Relaxed structures from a DFT study of these cases:
- Ge in place of one Ti atom 1.3 Å below the Al-terminated Al3Ti(110) surface
- Ge in place of one Ti atom 4.0 Å below the Al-terminated Al3Ti(110) surface

They can include metastable forms, forms that only their symmetry keeps from distorting, and reference structures, such as a clean host or a free molecule. Many lattices were held, and may come from another functional. Learned potentials proposed many of the starting structures, and made any amorphous part.

A slab (42 Al, 1 Ge and 11 Ti atoms), relaxed in rev-vdW-DF2 with the first 18 atoms held:
54
Lattice="9.1961 0 0 -4.0263 7.6053 0 0 0 24.3" pbc="T T F"
Al 4.598 0 5.5
Al 6.992 1.268 5.5
Al 0.191 2.535 5.5
Al 2.585 3.803 5.5
Al 4.979 5.07 5.5
Al -1.823 6.338 5.5
Ti 0 0 6.854
Al 2.394 1.268 6.854
Ti 4.789 2.535 6.854
Al -2.013 3.803 6.854
Ti 0.381 5.07 6.854
Al 2.776 6.338 6.854
Al 4.598 0 8.209
Al 6.992 1.268 8.209
Al 0.191 2.535 8.209
Al 2.585 3.803 8.209
Al 4.979 5.07 8.209
Al -1.823 6.338 8.209
Ti 2.387 1.264 9.616
Al 4.789 2.535 9.576
Ti -2.006 3.807 9.616
Al 0.387 5.073 9.565
Al 5.164 7.602 9.565
Ti 2.776 6.338 9.675
Al 4.601 0 10.938
Al 6.992 1.265 10.938
Al 0.191 2.535 10.927
Al 2.586 3.805 10.937
Al 4.977 5.071 10.938
Al -1.822 6.338 10.927
Al 2.384 1.263 12.303
Ti 4.789 2.536 12.306
Al -2.002 3.809 12.303
Ti 0.392 5.076 12.258
Ti 5.16 7.601 12.258
Al 2.776 6.338 12.503
Al 4.564 0.016 13.639
Al 7.001 1.305 13.639
Al 0.192 2.536 13.614
Al 2.578 3.767 13.639
Al 5.015 5.059 13.639
Al -1.822 6.339 13.614
Ti 2.345 1.243 15.014
Ti -1.961 3.832 15.014
Al 4.79 2.538 15.132
Al 0.54 5.156 15.09
Al 5.017 7.526 15.093
Al 0.192 2.537 16.246
Al -1.819 6.339 16.246
Al 4.492 0.154 16.424
Al 6.929 1.446 16.424
Al 2.651 3.629 16.425
Al 5.091 4.92 16.424
Ge 2.778 6.338 16.477

A slab (42 Al, 1 Ge and 11 Ti atoms), relaxed in rev-vdW-DF2 with the first 18 atoms held:
54
Lattice="9.1961 0 0 -4.0263 7.6053 0 0 0 24.3" pbc="T T F"
Al 4.598 0 5.5
Al 6.992 1.268 5.5
Al 0.191 2.535 5.5
Al 2.585 3.803 5.5
Al 4.979 5.07 5.5
Al -1.823 6.338 5.5
Ti 0 0 6.854
Al 2.394 1.268 6.854
Ti 4.789 2.535 6.854
Al -2.013 3.803 6.854
Ti 0.381 5.07 6.854
Al 2.776 6.338 6.854
Al 4.598 0 8.209
Al 6.992 1.268 8.209
Al 0.191 2.535 8.209
Al 2.585 3.803 8.209
Al 4.979 5.07 8.209
Al -1.823 6.338 8.209
Al 0.009 0.005 9.562
Ti 2.402 1.272 9.637
Ti 7.175 3.799 9.637
Al 0.371 5.065 9.562
Ti 2.775 6.338 9.646
Al 4.789 2.535 9.718
Al 7.024 1.269 10.897
Al 0.191 2.535 10.945
Al 2.553 3.801 10.897
Al 4.998 5.096 10.897
Al -1.823 6.338 10.945
Al 0.553 7.58 10.897
Al 2.467 1.306 12.327
Al 7.11 3.765 12.327
Ti 0.396 5.079 12.277
Al 2.775 6.339 12.311
Ti 5.154 7.598 12.277
Al 7.089 1.188 13.703
Al 0.19 2.536 13.65
Ge 4.788 2.536 13.661
Al 2.487 3.884 13.703
Al 4.966 5.197 13.703
Al -1.823 6.338 13.65
Al 0.583 7.481 13.703
Ti 2.775 6.339 15.015
Ti 2.486 1.318 15.128
Ti 7.089 3.755 15.128
Al 0.064 0.036 15.192
Al 0.315 5.037 15.192
Al 4.787 2.537 16.246
Al 0.189 2.537 16.321
Al -1.824 6.34 16.322
Al 7.054 1.169 16.359
Al 2.521 3.905 16.359
Al 4.931 5.181 16.36
Al 0.618 7.498 16.359
